Relaxed structures: Ca4N2ClI

In Ca4N2ClI, every N atom was replaced by P or As. Each began in the structure of Ca4N2ClI, and the atoms and the lattice relaxed within its symmetry.

Ca4N2ClI (R-3m), relaxed in PBEsol (VASP):
{"group": "R-3m", "cell": {"a": 3.695, "c": 41.213}, "sites": [["Ca", "6c", 0, 0, 0.1175], ["Ca", "6c", 0, 0, 0.3924], ["Cl", "3b", 0, 0, 0.5], ["I", "3a", 0, 0, 0], ["N", "6c", 0, 0, 0.245]]}

Ca4N2ClI (R-3m), relaxed in BLYP (SIESTA):
{"group": "R-3m", "cell": {"a": 3.787, "c": 42.629}, "sites": [["Ca", "6c", 0, 0, 0.1171], ["Ca", "6c", 0, 0, 0.3929], ["Cl", "3b", 0, 0, 0.5], ["I", "3a", 0, 0, 0], ["N", "6c", 0, 0, 0.245]]}

Ca4P2ClI (R-3m), relaxed in HSE06 (VASP):
{"group": "R-3m", "cell": {"a": 4.253, "c": 42.663}, "sites": [["Ca", "6c", 0, 0, 0.1213], ["Ca", "6c", 0, 0, 0.3881], ["Cl", "3b", 0, 0, 0.5], ["I", "3a", 0, 0, 0], ["P", "6c", 0, 0, 0.2454]]}

Ca4P2ClI (R-3m), relaxed in PBEsol (VASP):
{"group": "R-3m", "cell": {"a": 4.194, "c": 41.928}, "sites": [["Ca", "6c", 0, 0, 0.1221], ["Ca", "6c", 0, 0, 0.3877], ["Cl", "3b", 0, 0, 0.5], ["I", "3a", 0, 0, 0], ["P", "6c", 0, 0, 0.2452]]}

Ca4P2ClI (R-3m), relaxed in BLYP (SIESTA):
{"group": "R-3m", "cell": {"a": 4.308, "c": 43.577}, "sites": [["Ca", "6c", 0, 0, 0.1212], ["Ca", "6c", 0, 0, 0.3885], ["Cl", "3b", 0, 0, 0.5], ["I", "3a", 0, 0, 0], ["P", "6c", 0, 0, 0.2452]]}

Ca4As2ClI (R-3m), relaxed in HSE06 (VASP):
{"group": "R-3m", "cell": {"a": 4.343, "c": 42.832}, "sites": [["As", "6c", 0, 0, 0.2454], ["Ca", "6c", 0, 0, 0.122], ["Ca", "6c", 0, 0, 0.3873], ["Cl", "3b", 0, 0, 0.5], ["I", "3a", 0, 0, 0]]}

Ca4As2ClI (R-3m), relaxed in PBEsol (VASP):
{"group": "R-3m", "cell": {"a": 4.283, "c": 42.032}, "sites": [["As", "6c", 0, 0, 0.2452], ["Ca", "6c", 0, 0, 0.1229], ["Ca", "6c", 0, 0, 0.3869], ["Cl", "3b", 0, 0, 0.5], ["I", "3a", 0, 0, 0]]}

Ca4As2ClI (R-3m), relaxed in BLYP (SIESTA):
{"group": "R-3m", "cell": {"a": 4.398, "c": 43.696}, "sites": [["As", "6c", 0, 0, 0.2452], ["Ca", "6c", 0, 0, 0.1219], ["Ca", "6c", 0, 0, 0.3878], ["Cl", "3b", 0, 0, 0.5], ["I", "3a", 0, 0, 0]]}
